Relaxed structures: F-43m ErAuSn(100) on Fm-3m CaSe(100)

4 cells of ErAuSn(100) on 5 of CaSe(100), with [01-1] along [01-3]; the film is strained by +0.0% and +0.0% in the plane and +0.1% along its normal. The learned potential PET-MAD placed the film on the substrate, for up to three pairs of terminations. DFT then relaxed up to 6 Å on each side of the interface, with the rest of the substrate held and the rest of the film rigid, and the same atoms of each slab alone.

The interface (28 Au, 35 Ca, 28 Er, 35 Se and 28 Sn atoms), relaxed in r2SCAN+rVV10:
154
Lattice="4.1864 8.3727 0 -8.3727 4.1864 0 0 0 56" pbc="T T F"
Se -2.093 2.092 6.655
Se -6.279 6.279 6.655
Se -2.093 6.279 6.655
Se 2.094 6.279 6.655
Se -2.093 10.465 6.655
Ca -8.372 4.185 6.767
Ca -4.186 4.185 6.767
Ca 0.001 4.185 6.767
Ca -4.186 8.372 6.767
Ca 0.001 8.372 6.767
Ca -2.093 2.093 9.62
Ca -6.279 6.279 9.62
Ca -2.093 6.279 9.62
Ca 2.094 6.279 9.62
Ca -2.093 10.466 9.62
Se -4.188 4.186 9.662
Se -0.002 4.186 9.662
Se -4.188 8.372 9.662
Se -0.002 8.372 9.662
Se 4.185 8.372 9.662
Ca 0 0 12.599
Se -2.093 2.093 12.599
Ca -4.186 4.186 12.599
Ca 0 4.186 12.599
Se -6.279 6.279 12.599
Se -2.093 6.28 12.599
Se 2.093 6.279 12.599
Ca -4.186 8.373 12.599
Ca 0 8.373 12.599
Se -2.093 10.466 12.599
Se 0 0 15.559
Ca -2.093 2.093 15.559
Se -4.186 4.186 15.559
Se 0 4.186 15.559
Ca -6.279 6.279 15.559
Ca -2.093 6.28 15.559
Ca 2.093 6.279 15.559
Se -4.186 8.373 15.559
Se 0 8.373 15.559
Ca -2.093 10.466 15.559
Ca 0 0 18.52
Se -2.093 2.093 18.52
Ca -4.186 4.186 18.52
Ca 0 4.186 18.52
Se -6.279 6.279 18.52
Se -2.093 6.28 18.52
Se 2.093 6.279 18.52
Ca -4.186 8.373 18.52
Ca 0 8.373 18.52
Se -2.093 10.466 18.52
Se 0.016 4.226 21.446
Ca -2.089 2.093 21.459
Se -8.333 4.191 21.459
Se -4.208 4.163 21.464
Ca -6.25 6.305 21.484
Ca -2.125 6.292 21.458
Ca 2.101 6.334 21.495
Se -4.194 8.419 21.513
Se -0.028 8.385 21.527
Ca -2.101 10.451 21.494
Se -2.031 2.122 24.343
Ca 0.012 4.266 24.309
Ca 0.057 0.189 24.365
Ca -4.179 4.109 24.384
Se -6.22 6.32 24.439
Se -2.21 6.298 24.37
Se 2.081 6.43 24.503
Ca -4.288 8.417 24.53
Ca -0.021 8.386 24.553
Se -2.106 10.422 24.743
Au -2.123 4.77 26.687
Au -4.306 10.925 26.706
Sn -3.247 2.602 27.911
Sn -0.933 6.874 27.933
Er -1.954 9.873 27.852
Sn -7.424 4.793 27.951
Er -4.502 5.823 27.955
Er 1.931 7.962 28.036
Sn -5.318 8.756 27.977
Er 0.084 3.606 28.142
Au -5.313 3.648 29.625
Au -3.142 7.83 29.59
Au -1.129 1.588 29.703
Au 1.053 5.784 29.704
Er -3.217 2.642 31.301
Sn -0.027 3.676 31.328
Er -7.378 4.705 31.296
Sn -4.225 5.757 31.262
Er -1.08 6.806 31.294
Sn 2.054 7.859 31.326
Er -5.219 8.883 31.288
Sn -2.124 9.93 31.261
Au -2.127 4.711 32.944
Au -6.314 6.804 32.944
Au -0.034 8.897 32.944
Au -4.221 10.99 32.944
Sn -3.174 2.618 34.601
Er -0.034 3.664 34.601
Sn -7.36 4.711 34.601
Er -4.221 5.757 34.601
Sn -1.081 6.804 34.601
Er 2.059 7.851 34.601
Sn -5.267 8.897 34.601
Er -2.127 9.944 34.601
Au -1.081 1.571 36.258
Au -5.267 3.664 36.258
Au 1.012 5.757 36.258
Au -3.174 7.851 36.258
Er -3.174 2.618 37.914
Sn -0.034 3.664 37.914
Er -7.36 4.711 37.914
Sn -4.221 5.757 37.914
Er -1.081 6.804 37.914
Sn 2.059 7.851 37.914
Er -5.267 8.897 37.914
Sn -2.127 9.944 37.914
Au -2.127 4.711 39.571
Au -6.314 6.804 39.571
Au -0.034 8.897 39.571
Au -4.221 10.99 39.571
Sn -3.174 2.618 41.227
Er -0.034 3.664 41.227
Sn -7.36 4.711 41.227
Er -4.221 5.757 41.227
Sn -1.081 6.804 41.227
Er 2.059 7.851 41.227
Sn -5.267 8.897 41.227
Er -2.127 9.944 41.227
Au -1.081 1.571 42.884
Au -5.267 3.664 42.884
Au 1.012 5.757 42.884
Au -3.174 7.851 42.884
Er -3.177 2.621 44.574
Sn -0.04 3.653 44.565
Er -7.356 4.711 44.575
Sn -4.214 5.77 44.564
Er -1.077 6.804 44.575
Sn 2.065 7.863 44.564
Er -5.27 8.9 44.574
Sn -2.133 9.933 44.565
Au -2.129 4.711 46.252
Au -6.315 6.806 46.252
Au -0.035 8.9 46.252
Au -4.222 10.99 46.252
Er -0.123 3.487 47.911
Er -4.129 5.945 47.908
Er 2.151 8.038 47.908
Er -2.216 9.767 47.911
Sn -3.102 2.585 48.009
Sn -7.434 4.748 48.01
Sn -1.155 6.841 48.01
Sn -5.195 8.865 48.009
Au -5.269 3.671 49.223
Au 1.01 5.765 49.223

The strained slab of F-43m ErAuSn(100) alone (28 Au, 28 Er and 28 Sn atoms), relaxed in r2SCAN+rVV10:
84
Lattice="4.1864 8.3727 0 -8.3727 4.1864 0 0 0 35.84" pbc="T T F"
Au -2.133 4.758 6.868
Au -4.226 11.037 6.868
Sn -3.236 2.552 7.893
Sn -7.31 4.87 7.893
Sn -1.031 6.963 7.893
Sn -5.329 8.832 7.893
Er 0.15 3.616 8.038
Er -4.417 5.899 8.038
Er 1.863 7.993 8.038
Er -1.943 9.896 8.038
Au -1.086 1.618 9.668
Au -5.273 3.711 9.668
Au 1.007 5.804 9.668
Au -3.179 7.897 9.668
Er -3.176 2.67 11.289
Sn -0.034 3.708 11.302
Er -7.369 4.751 11.289
Sn -4.231 5.806 11.302
Er -1.089 6.845 11.289
Sn 2.048 7.9 11.302
Er -5.27 8.95 11.289
Sn -2.127 9.988 11.302
Au -2.132 4.757 12.948
Au -6.319 6.85 12.948
Au -0.039 8.943 12.948
Au -4.226 11.037 12.948
Sn -3.179 2.664 14.604
Er -0.039 3.711 14.604
Sn -7.365 4.757 14.604
Er -4.226 5.804 14.604
Sn -1.086 6.85 14.604
Er 2.054 7.897 14.604
Sn -5.272 8.943 14.604
Er -2.132 9.99 14.604
Au -1.086 1.617 16.261
Au -5.272 3.711 16.261
Au 1.007 5.804 16.261
Au -3.179 7.897 16.261
Er -3.179 2.664 17.918
Sn -0.039 3.711 17.918
Er -7.365 4.757 17.918
Sn -4.226 5.804 17.918
Er -1.086 6.85 17.918
Sn 2.054 7.897 17.918
Er -5.272 8.943 17.918
Sn -2.132 9.99 17.918
Au -2.132 4.757 19.574
Au -6.319 6.85 19.574
Au -0.039 8.943 19.574
Au -4.226 11.037 19.574
Sn -3.179 2.664 21.231
Er -0.039 3.711 21.231
Sn -7.365 4.757 21.231
Er -4.226 5.804 21.231
Sn -1.086 6.85 21.231
Er 2.054 7.897 21.231
Sn -5.272 8.943 21.231
Er -2.132 9.99 21.231
Au -1.086 1.617 22.888
Au -5.272 3.711 22.888
Au 1.007 5.804 22.888
Au -3.179 7.897 22.888
Er -3.182 2.667 24.577
Sn -0.045 3.7 24.569
Er -7.361 4.757 24.579
Sn -4.219 5.816 24.567
Er -1.082 6.85 24.579
Sn 2.061 7.909 24.567
Er -5.275 8.947 24.577
Sn -2.138 9.979 24.569
Au -2.134 4.757 26.256
Au -6.32 6.853 26.255
Au -0.04 8.946 26.255
Au -4.227 11.037 26.256
Er -0.128 3.534 27.915
Er -4.134 5.991 27.912
Er 2.146 8.084 27.912
Er -2.221 9.813 27.915
Sn -3.107 2.631 28.012
Sn -7.439 4.795 28.013
Sn -1.16 6.888 28.013
Sn -5.2 8.911 28.012
Au -5.274 3.718 29.227
Au 1.005 5.811 29.227
